Relaxed structures: I-42d CdGeAs2(100) on C2/m Ga2O3(100)

1 cell of CdGeAs2(100) on 4 of Ga2O3(100), with [010] along [010]; the film is strained by +3.1% and +2.0% in the plane and −2.9% along its normal. The learned potential PET-MAD placed the film on the substrate, for up to three pairs of terminations. DFT then relaxed up to 6 Å on each side of the interface, with the rest of the substrate held and the rest of the film rigid, and the same atoms of each slab alone.

The interface (32 As, 16 Cd, 64 Ga, 16 Ge and 96 O atoms), relaxed in r2SCAN+rVV10:
224
Lattice="6.0793 0 0 0 11.6139 0 0 0 60.48" pbc="T T F"
O 1.518 1.219 7.566
O 4.557 1.219 7.566
O 1.52 4.522 7.584
O 4.559 4.522 7.584
O 1.518 7.026 7.566
O 4.557 7.026 7.566
O 1.52 10.329 7.584
O 4.559 10.329 7.584
Ga 3.038 5.777 7.843
Ga 6.077 5.777 7.843
Ga 3.038 11.584 7.843
Ga 6.077 11.584 7.843
Ga 1.519 2.866 8.444
Ga 4.559 2.866 8.444
Ga 1.519 8.673 8.444
Ga 4.559 8.673 8.444
O -0.001 2.855 9.506
O 3.039 2.855 9.506
O -0.001 8.661 9.506
O 3.039 8.661 9.506
O 0 5.8 9.734
O 3.04 5.8 9.734
O 0 11.607 9.734
O 3.04 11.607 9.734
Ga 1.52 5.769 10.748
Ga 4.559 5.769 10.748
Ga 1.52 11.575 10.748
Ga 4.559 11.575 10.748
Ga 3.038 2.958 11.454
Ga 6.077 2.958 11.454
Ga 3.038 8.765 11.454
Ga 6.077 8.765 11.454
O 1.518 4.153 11.589
O 4.558 4.153 11.589
O 1.518 9.96 11.589
O 4.558 9.96 11.589
O 1.519 1.573 11.659
O 4.559 1.573 11.659
O 1.519 7.38 11.659
O 4.559 7.38 11.659
O 0 2.749 13.478
O 3.04 2.749 13.478
O 0 8.556 13.478
O 3.04 8.556 13.478
O 0 0.141 13.566
O 3.04 0.141 13.566
Ga 1.52 1.353 13.646
Ga 4.559 1.353 13.646
O 0 5.948 13.566
O 3.04 5.948 13.566
Ga 1.52 7.16 13.646
Ga 4.559 7.16 13.646
Ga 0 4.341 14.453
Ga 3.04 4.341 14.453
Ga 0 10.148 14.453
Ga 3.04 10.148 14.453
O 1.52 4.299 15.492
O 4.559 4.299 15.492
O 1.52 10.106 15.492
O 4.559 10.106 15.492
O 1.52 1.485 15.576
O 4.559 1.485 15.576
O 1.52 7.292 15.576
O 4.559 7.292 15.576
Ga 0 1.442 16.615
Ga 3.04 1.442 16.615
Ga 0 7.249 16.615
Ga 3.04 7.249 16.615
Ga 1.52 4.431 17.422
Ga 4.559 4.431 17.422
Ga 1.52 10.237 17.422
Ga 4.559 10.237 17.422
O 0 5.643 17.502
O 3.04 5.643 17.502
O 0 11.45 17.502
O 3.04 11.45 17.502
O 0 3.035 17.59
O 3.04 3.035 17.59
O 0 8.842 17.59
O 3.04 8.842 17.59
O 1.52 4.206 19.419
O 4.559 4.206 19.419
O 1.52 10.013 19.419
O 4.559 10.013 19.419
O 1.52 1.599 19.507
O 4.559 1.599 19.507
O 1.52 7.406 19.507
O 4.559 7.406 19.507
Ga 0 2.811 19.587
Ga 3.04 2.811 19.587
Ga 0 8.618 19.587
Ga 3.04 8.618 19.587
Ga 1.52 5.799 20.395
Ga 4.559 5.799 20.395
Ga 1.52 11.606 20.395
Ga 4.559 11.606 20.395
O 0 5.756 21.434
O 3.04 5.756 21.434
O 0 11.563 21.434
O 3.04 11.563 21.434
O 0 2.942 21.517
O 3.04 2.942 21.517
O 0 8.749 21.517
O 3.04 8.749 21.517
Ga 1.52 2.9 22.556
Ga 4.559 2.9 22.556
Ga 1.52 8.707 22.556
Ga 4.559 8.707 22.556
Ga 0 0.081 23.364
Ga 3.04 0.081 23.364
O 1.52 1.293 23.444
O 4.559 1.293 23.444
Ga 0 5.888 23.364
Ga 3.04 5.888 23.364
O 1.52 7.1 23.444
O 4.559 7.1 23.444
O 1.52 4.492 23.532
O 4.559 4.492 23.532
O 1.52 10.299 23.532
O 4.559 10.299 23.532
O 3.043 11.471 25.349
O 6.075 11.468 25.342
O 3.05 3.084 25.425
O 6.079 3.086 25.432
O 3.053 5.676 25.364
O 6.067 5.674 25.355
O 6.064 8.876 25.446
Ga 1.526 4.282 25.527
Ga 4.563 4.289 25.538
O 3.047 8.868 25.456
Ga 1.518 10.066 25.529
Ga 4.554 10.085 25.54
Ga 3.054 1.469 26.276
Ga 6.069 1.46 26.265
Ga 3.071 7.264 26.344
Ga 6.029 7.268 26.317
O 1.517 1.437 27.268
O 4.566 1.437 27.308
O 1.498 7.205 27.282
O 4.564 7.223 27.426
O 1.534 4.394 27.456
O 4.576 4.419 27.495
O 1.514 10.216 27.451
O 4.556 10.206 27.483
Ga 0.029 4.291 28.487
Ga 3.041 4.423 28.539
Ga 0.008 10.155 28.504
Ga 3.024 10.251 28.518
Ga 1.551 7.332 29.14
Ga 1.544 1.494 29.15
Ga 4.538 1.488 29.237
O 3.039 2.76 29.345
O 2.975 8.608 29.343
O 0.007 0.167 29.438
O 3.027 0.252 29.413
O 0.008 2.681 29.383
O 2.975 6.044 29.428
Ga 4.465 7.395 29.442
O 0.037 8.496 29.364
O 0.138 5.822 29.621
Ge 0.008 5.537 31.524
Cd 0.1 11.439 31.831
As 4.593 7.212 32.016
As 1.535 3.863 32.119
As 2.072 9.911 32.169
As 4.383 1.559 32.399
Cd 3.034 5.602 33.636
Cd 0.166 8.771 33.672
Ge 3.017 11.509 33.714
Ge 0.035 2.748 33.757
As 1.563 1.35 35.066
As 4.792 4.272 35.139
As 4.437 10.075 35.147
As 1.569 7.147 35.253
Cd 3.102 2.815 36.587
Ge 0.062 5.707 36.59
Ge 3.101 8.591 36.586
Cd 0.063 11.492 36.589
As 4.623 7.152 37.887
As 1.402 4.246 38.039
As 1.766 10.054 38.034
As 4.619 1.342 38.186
Ge 0.061 2.784 39.48
Cd 3.103 5.685 39.483
Cd 0.063 8.622 39.481
Ge 3.102 11.514 39.484
As 1.583 1.345 40.781
As 4.806 4.247 40.928
As 4.442 10.053 40.932
As 1.579 7.149 41.079
Cd 3.102 2.815 42.374
Ge 0.062 5.707 42.378
Ge 3.101 8.591 42.373
Cd 0.063 11.492 42.376
As 4.623 7.152 43.675
As 1.402 4.246 43.826
As 1.766 10.054 43.822
As 4.619 1.342 43.973
Ge 0.061 2.784 45.267
Cd 3.103 5.685 45.27
Cd 0.063 8.622 45.268
Ge 3.102 11.514 45.272
As 1.583 1.345 46.569
As 4.806 4.247 46.716
As 4.442 10.053 46.72
As 1.579 7.149 46.867
Cd 3.102 2.815 48.162
Ge 0.062 5.707 48.166
Ge 3.101 8.591 48.161
Cd 0.063 11.492 48.164
As 4.612 7.14 49.488
As 1.413 4.247 49.622
As 1.761 10.047 49.6
As 4.628 1.371 49.679
Ge 3.074 0.001 50.976
Ge 0.001 2.804 51.065
Cd 3.211 5.558 51.141
Cd 0.024 8.631 51.095
As 1.314 1.107 52.35
Ge 2.806 8.652 52.522
As 4.444 10.287 52.579
As 5.085 4.351 52.668
As 1.41 6.958 52.816
Cd 3.152 2.77 52.899

The strained slab of I-42d CdGeAs2(100) alone (32 As, 16 Cd and 16 Ge atoms), relaxed in r2SCAN+rVV10:
64
Lattice="6.0793 0 0 0 11.6139 0 0 0 34.56" pbc="T T F"
Cd 0.105 11.577 6.73
As 4.447 7.389 6.779
Ge 5.864 5.713 7.026
As 2.027 9.992 6.974
As 1.39 4.056 7.054
As 4.348 1.617 7.299
Cd 0.155 8.781 8.518
Cd 3.101 5.689 8.563
Ge 3.029 11.524 8.586
Ge 0.021 2.732 8.684
As 1.579 1.35 9.966
As 4.435 10.085 10.033
As 4.795 4.265 10.072
As 1.573 7.187 10.156
Cd 3.098 2.841 11.49
Ge 0.058 5.732 11.494
Ge 3.097 8.617 11.489
Cd 0.059 11.518 11.492
As 4.619 7.177 12.791
As 1.398 4.272 12.942
As 1.762 10.08 12.938
As 4.615 1.367 13.089
Ge 0.057 2.81 14.383
Cd 3.099 5.711 14.386
Cd 0.059 8.648 14.384
Ge 3.098 11.539 14.388
As 1.579 1.371 15.684
As 4.802 4.273 15.832
As 4.438 10.079 15.836
As 1.575 7.174 15.983
Cd 3.098 2.841 17.278
Ge 0.058 5.732 17.281
Ge 3.097 8.617 17.277
Cd 0.059 11.518 17.28
As 4.619 7.177 18.578
As 1.398 4.272 18.73
As 1.762 10.08 18.725
As 4.615 1.367 18.877
Ge 0.057 2.81 20.171
Cd 3.099 5.711 20.174
Cd 0.059 8.648 20.172
Ge 3.098 11.539 20.175
As 1.579 1.371 21.472
As 4.802 4.273 21.619
As 4.438 10.079 21.624
As 1.575 7.174 21.77
Cd 3.098 2.841 23.065
Ge 0.058 5.732 23.069
Ge 3.097 8.617 23.064
Cd 0.059 11.518 23.067
As 4.608 7.166 24.392
As 1.409 4.273 24.526
As 1.757 10.073 24.504
As 4.623 1.397 24.583
Ge 3.07 0.026 25.88
Ge 6.076 2.83 25.968
Cd 3.207 5.583 26.045
Cd 0.02 8.656 25.999
As 1.31 1.133 27.254
Ge 2.802 8.677 27.425
As 4.44 10.312 27.483
As 5.08 4.377 27.572
As 1.406 6.984 27.719
Cd 3.148 2.795 27.802

The interface (32 As, 16 Cd, 64 Ga, 16 Ge and 96 O atoms), relaxed in r2SCAN+rVV10:
224
Lattice="6.0793 0 0 0 11.6139 0 0 0 60.48" pbc="T T F"
O 1.518 1.219 6.608
O 4.557 1.219 6.608
O 1.52 4.522 6.627
O 4.559 4.522 6.627
O 1.518 7.026 6.608
O 4.557 7.026 6.608
O 1.52 10.329 6.627
O 4.559 10.329 6.627
Ga 3.038 5.777 6.885
Ga 6.077 5.777 6.885
Ga 3.038 11.584 6.885
Ga 6.077 11.584 6.885
Ga 1.519 2.866 7.486
Ga 4.559 2.866 7.486
Ga 1.519 8.673 7.486
Ga 4.559 8.673 7.486
O -0.001 2.855 8.548
O 3.039 2.855 8.548
O -0.001 8.661 8.548
O 3.039 8.661 8.548
O 0 5.8 8.776
O 3.04 5.8 8.776
O 0 11.607 8.776
O 3.04 11.607 8.776
Ga 1.52 5.769 9.79
Ga 4.559 5.769 9.79
Ga 1.52 11.575 9.79
Ga 4.559 11.575 9.79
Ga 3.038 2.958 10.496
Ga 6.077 2.958 10.496
Ga 3.038 8.765 10.496
Ga 6.077 8.765 10.496
O 1.518 4.153 10.631
O 4.558 4.153 10.631
O 1.518 9.96 10.631
O 4.558 9.96 10.631
O 1.519 1.573 10.701
O 4.559 1.573 10.701
O 1.519 7.38 10.701
O 4.559 7.38 10.701
O 0 2.749 12.52
O 3.04 2.749 12.52
O 0 8.556 12.52
O 3.04 8.556 12.52
O 0 0.141 12.608
O 3.04 0.141 12.608
O 0 5.948 12.608
O 3.04 5.948 12.608
Ga 1.52 1.353 12.688
Ga 4.559 1.353 12.688
Ga 1.52 7.16 12.688
Ga 4.559 7.16 12.688
Ga 0 4.341 13.496
Ga 3.04 4.341 13.496
Ga 0 10.148 13.496
Ga 3.04 10.148 13.496
O 1.52 4.299 14.534
O 4.559 4.299 14.534
O 1.52 10.106 14.534
O 4.559 10.106 14.534
O 1.52 1.485 14.618
O 4.559 1.485 14.618
O 1.52 7.292 14.618
O 4.559 7.292 14.618
Ga 0 1.442 15.657
Ga 3.04 1.442 15.657
Ga 0 7.249 15.657
Ga 3.04 7.249 15.657
Ga 1.52 4.431 16.465
Ga 4.559 4.431 16.465
O 0 5.643 16.545
O 3.04 5.643 16.545
Ga 1.52 10.237 16.465
Ga 4.559 10.237 16.465
O 0 11.45 16.545
O 3.04 11.45 16.545
O 0 3.035 16.633
O 3.04 3.035 16.633
O 0 8.842 16.633
O 3.04 8.842 16.633
O 1.52 1.599 18.549
O 4.559 1.599 18.549
O 1.52 4.206 18.461
O 4.559 4.206 18.461
O 1.52 7.406 18.549
O 4.559 7.406 18.549
O 1.52 10.013 18.461
O 4.559 10.013 18.461
Ga 0 2.811 18.629
Ga 3.04 2.811 18.629
Ga 0 8.618 18.629
Ga 3.04 8.618 18.629
Ga 1.52 5.799 19.437
Ga 4.559 5.799 19.437
Ga 1.52 11.606 19.437
Ga 4.559 11.606 19.437
O 0 5.756 20.476
O 3.04 5.756 20.476
O 0 11.563 20.476
O 3.04 11.563 20.476
O 0 2.942 20.56
O 3.04 2.942 20.56
O 0 8.749 20.56
O 3.04 8.749 20.56
Ga 1.52 2.9 21.598
Ga 4.559 2.9 21.598
Ga 1.52 8.707 21.598
Ga 4.559 8.707 21.598
Ga 0 0.081 22.406
Ga 3.04 0.081 22.406
Ga 0 5.888 22.406
Ga 3.04 5.888 22.406
O 1.52 1.293 22.486
O 4.559 1.293 22.486
O 1.52 7.1 22.486
O 4.559 7.1 22.486
O 1.52 4.492 22.574
O 4.559 4.492 22.574
O 1.52 10.299 22.574
O 4.559 10.299 22.574
O 0.005 5.666 24.401
O 3.029 5.661 24.395
O 0.001 11.477 24.391
O 3.038 11.478 24.386
O 3.035 3.085 24.464
O 6.075 3.086 24.467
O 0.006 8.89 24.488
O 3.031 8.887 24.468
Ga 1.516 4.284 24.59
Ga 4.555 4.286 24.589
Ga 1.522 10.091 24.581
Ga 4.556 10.079 24.574
Ga 3.038 1.471 25.303
Ga 6.077 1.472 25.307
Ga 0.021 7.273 25.342
Ga 3.012 7.272 25.318
O 1.52 1.447 26.329
O 4.556 1.451 26.331
O 4.547 7.21 26.291
O 1.526 7.22 26.381
O 1.512 4.361 26.549
O 4.547 4.356 26.538
O 1.535 10.231 26.521
O 4.547 10.247 26.499
Ga 6.072 10.204 27.535
Ga 3.032 4.373 27.605
Ga 6.066 4.37 27.597
Ga 3.05 10.191 27.582
Ga 1.517 1.463 28.214
Ga 4.559 1.465 28.216
Ga 4.546 7.254 28.165
Ga 1.517 7.276 28.333
O 6.04 8.525 28.295
O 3.084 8.543 28.414
O 0.002 0.208 28.478
O 3.042 0.212 28.504
O 3.034 2.722 28.502
O 6.075 2.719 28.488
O 3.053 6.001 28.499
O 6.034 5.995 28.492
As 1.279 7.728 30.957
As 5.474 9.448 30.995
Cd 2.557 1.48 32.347
Cd 0.476 5.737 32.423
Ge 3.239 8.506 32.353
Ge 0.647 11.167 32.366
As 4.981 0.976 33.449
As 4.388 6.679 33.55
As 1.688 3.759 33.658
As 1.831 9.724 33.938
Ge 0.097 2.434 35.036
Cd 0.038 8.107 35.042
Ge 3.15 5.237 35.061
Cd 3.416 11.359 35.174
As 4.689 3.852 36.367
As 1.468 0.946 36.519
As 1.832 6.754 36.515
As 4.684 9.656 36.666
Cd 3.168 2.385 37.963
Cd 0.129 5.322 37.961
Ge 3.168 8.213 37.965
Ge 0.127 11.098 37.96
As 1.649 9.659 39.261
As 4.872 0.947 39.408
As 4.508 6.753 39.413
As 1.645 3.849 39.56
Ge 0.128 2.406 40.858
Ge 3.166 5.291 40.854
Cd 0.129 8.192 40.857
Cd 3.168 11.129 40.855
As 4.689 3.852 42.155
As 1.468 0.946 42.307
As 1.832 6.754 42.302
As 4.684 9.656 42.454
Cd 0.129 5.322 43.748
Ge 0.127 11.098 43.748
Cd 3.168 2.385 43.751
Ge 3.168 8.213 43.752
As 1.649 9.659 45.049
As 4.872 0.947 45.196
As 4.508 6.753 45.2
As 1.645 3.849 45.347
Ge 0.128 2.406 46.646
Ge 3.166 5.291 46.641
Cd 0.129 8.192 46.644
Cd 3.168 11.129 46.642
As 4.689 3.852 47.943
As 1.468 0.946 48.094
As 1.832 6.754 48.09
As 4.684 9.656 48.241
Cd 6.03 5.474 49.419
Cd 3.293 2.262 49.556
Ge 3.221 8.224 49.581
Ge 0.136 11.06 49.552
As 1.481 3.839 50.701
As 1.638 9.6 50.931
As 5.006 0.867 51.119
As 4.402 6.702 51.118
Cd 0.76 7.273 52.065
Cd 2.745 0.064 52.19
Ge 2.64 5.319 52.259
Ge 0.115 2.677 52.356
As 3.875 3.65 53.691
As 2.065 1.975 53.877

The strained slab of I-42d CdGeAs2(100) alone (32 As, 16 Cd and 16 Ge atoms), relaxed in r2SCAN+rVV10:
64
Lattice="6.0793 0 0 0 11.6139 0 0 0 38.4" pbc="T T F"
As 1.232 7.798 7.626
As 5.452 9.458 7.834
Ge 3.165 8.488 9.161
Cd 0.514 5.904 9.294
Ge 0.619 11.168 9.253
Cd 2.508 1.504 9.401
As 4.958 0.97 10.375
As 4.358 6.713 10.42
As 1.632 3.837 10.556
As 1.806 9.703 10.788
Ge 0.067 2.463 11.935
Cd 0 8.127 11.935
Ge 3.135 5.272 11.954
Cd 3.354 11.341 12.066
As 4.67 3.885 13.265
As 1.449 0.979 13.417
As 1.813 6.788 13.412
As 4.665 9.689 13.564
Cd 3.149 2.418 14.861
Cd 0.109 5.355 14.859
Ge 3.149 8.247 14.862
Ge 0.108 11.131 14.858
As 1.63 9.692 16.159
As 4.853 0.981 16.306
As 4.489 6.786 16.311
As 1.626 3.882 16.457
Ge 0.109 2.44 17.756
Ge 3.147 5.324 17.752
Cd 0.11 8.226 17.755
Cd 3.149 11.162 17.752
As 4.67 3.885 19.053
As 1.449 0.979 19.204
As 1.813 6.788 19.2
As 4.665 9.689 19.351
Cd 3.149 2.418 20.648
Cd 0.109 5.355 20.646
Ge 3.149 8.247 20.65
Ge 0.108 11.131 20.645
As 1.63 9.692 21.947
As 4.853 0.981 22.094
As 4.489 6.786 22.098
As 1.626 3.882 22.245
Ge 0.109 2.44 23.544
Ge 3.147 5.324 23.539
Cd 0.11 8.226 23.542
Cd 3.149 11.162 23.54
As 4.67 3.885 24.84
As 1.449 0.979 24.992
As 1.813 6.788 24.988
As 4.665 9.689 25.139
Cd 6.011 5.507 26.317
Cd 3.274 2.295 26.454
Ge 3.202 8.258 26.479
Ge 0.117 11.093 26.45
As 1.462 3.872 27.599
As 1.619 9.633 27.829
As 4.987 0.9 28.017
As 4.383 6.736 28.016
Cd 0.741 7.306 28.963
Cd 2.726 0.097 29.088
Ge 2.62 5.352 29.157
Ge 0.096 2.711 29.254
As 3.856 3.683 30.589
As 2.046 2.008 30.775
